Relaxed crystal structures

TlTh2Te6 (Amm2), relaxed in r2SCAN+rVV10:
{"group": "Amm2", "cell": {"a": 6.141, "b": 4.396, "c": 23.451}, "sites": [["Tl", "2a", 0, 0, 0], ["Th", "2a", 0, 0, 0.1786], ["Th", "2b", 0.5, 0, 0.8248], ["Te", "2a", 0, 0, 0.7769], ["Te", "2b", 0.5, 0, 0.2265], ["Te", "4c", 0.2504, 0, 0.6017], ["Te", "4c", 0.2537, 0, 0.4016]]}

TlAl3Te5 (Cmc21), relaxed in r2SCAN+rVV10:
{"group": "Cmc2_1", "cell": {"a": 4.167, "b": 21.838, "c": 13.753}, "sites": [["Tl", "4a", 0, 0.3547, 0.215], ["Al", "4a", 0, 0.0125, 0.1018], ["Al", "4a", 0, 0.1029, 0.3545], ["Al", "4a", 0, 0.6745, 0.116], ["Te", "4a", 0, 0.8989, 0.0452], ["Te", "4a", 0, 0.9939, 0.2859], ["Te", "4a", 0, 0.2358, 0.0579], ["Te", "4a", 0, 0.5696, 0.0212], ["Te", "4a", 0, 0.6739, 0.3079]]}

TlAlTe2 (I4/mcm), relaxed in r2SCAN+rVV10:
{"group": "I4/mcm", "cell": {"a": 8.527, "c": 6.812}, "sites": [["Tl", "4a", 0, 0, 0.25], ["Al", "4b", 0, 0.5, 0.25], ["Te", "8h", 0.1676, 0.6676, 1]]}

KAlTe2 (C2/c), relaxed in r2SCAN+rVV10:
{"group": "C2/c", "cell": {"a": 8.94, "b": 11.232, "c": 6.731, "beta": 122.3}, "sites": [["K", "4e", 0, 0.3785, 0.25], ["Al", "4e", 0, 0.9942, 0.25], ["Te", "8f", 0.194, 0.1242, 0.146]]}
